Relaxed structures from a DFT study of the aqueous cleavage of the Si-O bond of Si(OSi(OH)3)F2-OSi(OH)3 (a cluster model of SiO2) by F⁻; 3 further explicit waters

They can include metastable forms and fragments. Learned potentials proposed many of the starting structures.

The reactants' complex (3 F, 12 H, 11 O and 3 Si atoms, charge -1, singlet), relaxed in B3LYP-D4 in a continuum of water:
29
pbc="F F F"
O 1.195 1.762 2.539
Si 0.838 1.336 1.017
O -0.776 1.271 0.797
O 1.586 2.384 0.029
O 1.435 -0.187 0.748
Si 1.177 -1.72 0.401
F 2.581 -2.394 0.048
F 0.671 -2.51 1.691
O 0.136 -1.977 -0.782
Si -0.329 -1.564 -2.317
O -0.521 -2.939 -3.172
O 0.85 -0.645 -2.964
O -1.78 -0.855 -2.292
F -1.755 1.557 -1.506
O 0.098 -0.008 4.244
O 0.593 2.004 -2.461
O -1.953 -0.574 2.491
H 0.856 1.146 3.246
H -1.193 1.39 -0.12
H 1.333 2.346 -0.929
H 0.185 -3.603 -3.17
H 0.829 0.338 -2.832
H -1.832 0.105 -1.986
H -0.676 -0.297 3.699
H 0.651 -0.799 4.338
H -0.373 1.968 -2.203
H 0.669 2.645 -3.184
H -2.822 -0.278 2.803
H -1.674 0.099 1.827

The products' complex (3 F, 12 H, 11 O and 3 Si atoms, charge -1, singlet), relaxed in B3LYP-D4 in a continuum of water:
29
pbc="F F F"
O -1.062 1.155 1.619
Si -0.796 -0.41 2.013
O 0.798 -0.775 1.965
O -1.322 -0.615 3.55
O -1.668 -1.307 0.987
Si -1.676 -2.343 -0.298
F -2.823 -3.511 -0.298
F -2.798 -1.328 -1.144
O 2.475 1.675 -0.396
Si 1.823 0.675 -1.53
O 2.984 0.493 -2.671
O 0.492 1.242 -2.261
O 1.509 -0.69 -0.682
F -0.592 -3.418 0.427
O -0.576 -2.151 -1.558
O 1.022 2.789 1.705
O -1.861 1.297 -1.044
H -0.297 1.794 1.71
H 1.205 -0.758 1.067
H -1.317 -1.507 3.927
H 2.738 0.122 -3.531
H -0.396 1.248 -1.793
H 0.817 -1.301 -1.051
H 3.042 2.399 -0.703
H -0.912 -1.615 -2.292
H 1.531 2.69 2.524
H 1.588 2.398 1.002
H -1.637 1.329 -0.086
H -2.293 0.426 -1.156

An intermediate (3 F, 12 H, 11 O and 3 Si atoms, charge -1, singlet), relaxed in B3LYP-D4 in a continuum of water:
29
pbc="F F F"
O -3.452 1.376 0.717
Si -1.899 0.865 0.795
O -1.345 0.782 2.348
O -1.066 1.979 -0.053
O -1.766 -0.63 0.224
Si -1.044 -1.87 -0.587
F -1.481 -1.192 -2.111
F -1.911 -3.191 -1.017
O 0.561 -1.779 -0.952
Si 1.936 -0.925 -0.975
O 3.207 -1.907 -1.31
O 2.135 -0.174 0.471
O 1.979 0.179 -2.167
F -0.702 -2.681 0.897
O 0.76 -1.075 2.562
O 1.429 2.453 0.652
O -0.431 1.263 -2.688
H -4.151 0.776 1.017
H -1.347 1.588 2.885
H -0.125 2.196 0.223
H 3.467 -2.561 -0.645
H 1.664 -0.533 1.28
H 1.127 0.647 -2.386
H 0.264 -1.792 2.115
H 0.087 -0.367 2.657
H 1.894 2.977 -0.019
H 1.794 1.537 0.568
H -0.688 1.659 -1.826
H -0.896 0.402 -2.674

An intermediate (3 F, 12 H, 11 O and 3 Si atoms, charge -1, singlet), relaxed in B3LYP-D4 in a continuum of water:
29
pbc="F F F"
O -1.603 1.681 1.977
Si -0.082 1.221 2.474
O -0.131 -0.231 3.218
O 0.404 2.224 3.685
O 0.852 1.302 1.19
Si 1.432 0.644 -0.282
F 2.111 -0.752 0.479
F 0.9 1.963 -1.209
O 0.055 -0.29 -0.69
Si -1.523 -0.43 -0.828
O -1.829 -0.821 -2.406
O -2.386 0.93 -0.527
O -2.039 -1.63 0.172
F 2.954 1.385 -0.138
O 2.198 -0.083 -1.955
O 0.44 -0.378 -3.916
O 0.24 -2.361 1.559
H -2.313 1.663 2.636
H -0.037 -1.05 2.673
H 0.392 3.176 3.511
H -2.738 -0.811 -2.739
H -2.231 1.299 0.375
H -1.312 -2.061 0.678
H 1.537 -0.195 -2.705
H 2.925 0.462 -2.298
H 0.637 -1.159 -4.456
H -0.421 -0.575 -3.479
H 0.586 -3.192 1.919
H 0.985 -1.929 1.081

An intermediate (3 F, 12 H, 11 O and 3 Si atoms, charge -1, singlet), relaxed in B3LYP-D4 in a continuum of water:
29
pbc="F F F"
O 2.811 0.035 -0.014
Si 1.957 0.674 -1.287
O 1.617 2.26 -1.052
O 2.979 0.505 -2.564
O 0.612 -0.178 -1.399
Si -1.091 0.016 -1.056
F -1.482 0.076 -2.712
F -1.262 -1.708 -1.077
O -0.75 -0.044 0.73
Si -1.614 0.683 1.909
O -1.786 2.262 1.503
O -0.881 0.54 3.367
O -3.05 -0.069 2.18
F -2.779 0.107 -0.671
O -0.99 1.805 -0.986
O 1.191 -1.472 1.372
O 0.626 -3.38 -0.238
H -1.542 2.363 0.542
H 0.625 2.347 -0.981
H 2.746 0.955 -3.39
H 3.676 0.394 0.234
H -0.078 1.058 3.526
H -3.527 -0.262 1.356
H -1.458 2.211 -1.729
H 1.953 -0.969 0.954
H 1.053 -2.317 0.807
H 0.346 -0.873 1.143
H 0.213 -4.162 0.161
H -0.115 -2.858 -0.631

An intermediate (3 F, 12 H, 11 O and 3 Si atoms, charge -1, singlet), relaxed in B3LYP-D4 in a continuum of water:
29
pbc="F F F"
O -0.855 0.271 -2.728
Si -1.061 1.366 -1.552
O 0.15 2.437 -1.407
O -2.489 2.068 -1.918
O -1.126 0.563 -0.083
Si -0.579 1.1 1.719
F -2.086 0.548 2.249
F -0.107 1.615 3.248
O 0.058 -0.507 1.925
Si 1.166 -1.457 1.275
O 2.135 -2.208 2.367
O 0.386 -2.685 0.5
O 2.075 -0.592 0.201
F -1.304 2.6 1.358
O 0.928 1.672 0.955
O -2.112 -1.813 -0.161
O 1.444 -1.074 -2.457
H 2.795 -1.676 2.838
H 0.612 2.326 -0.525
H -2.81 2.776 -1.339
H -0.006 -0.252 -2.689
H 0.891 -3.409 0.1
H 1.858 0.373 0.327
H 1.404 2.297 1.52
H -2.404 -2.039 -1.059
H -1.281 -2.323 -0.017
H -1.563 -0.362 -0.105
H 2.147 -0.706 -3.013
H 1.734 -0.908 -1.529

An intermediate (3 F, 12 H, 11 O and 3 Si atoms, charge -1, singlet), relaxed in B3LYP-D4 in a continuum of water:
29
pbc="F F F"
O 0.765 -2.165 -1.489
Si 0.909 -0.599 -1.99
O 1.887 -0.675 -3.303
O -0.635 -0.166 -2.372
O 1.485 0.369 -0.855
Si 1.098 1.781 0.052
F 2.029 2.828 -0.862
F 0.545 3.005 1.083
O -0.231 0.563 1.146
Si 0.038 -0.917 1.855
O 1.633 -0.971 2.141
O -0.889 -1.081 3.191
O -0.491 -2.149 0.924
F -0.297 2.054 -0.907
O 2.328 1.349 1.196
O -2.784 0.941 0.741
O -2.709 -1.325 -0.8
H 1.542 -2.743 -1.537
H 2.264 0.147 -3.65
H -0.838 0.727 -2.024
H 2.085 -0.126 1.83
H -0.784 -0.439 3.908
H -0.01 -2.299 0.075
H -2.057 -1.009 -1.461
H 2.372 1.976 1.932
H -1.199 0.807 0.978
H -2.997 1.73 0.22
H -2.911 0.174 0.125
H -2.149 -1.786 -0.146

A reactant or product on its own (2 F, 6 H, 8 O and 3 Si atoms, singlet), relaxed in B3LYP-D4 in a continuum of water:
19
pbc="F F F"
O 1.713 0.472 -1.101
Si 1.113 -1.05 -1.249
O 2.067 -2.066 -2.074
O -0.314 -1.092 -2.022
O 0.94 -1.526 0.313
Si 0.172 -1.284 1.698
F -0.73 -2.546 2.05
F 1.23 -1.191 2.881
O -0.737 0.033 1.668
Si -1.156 1.377 0.821
O -2.109 2.353 1.693
O 0.155 2.267 0.473
O -1.874 0.751 -0.518
H 1.961 0.957 -1.905
H 2.995 -2.182 -1.819
H -1.013 -0.51 -1.654
H -2.981 2.052 1.988
H 0.835 1.824 -0.079
H -2.266 1.359 -1.166
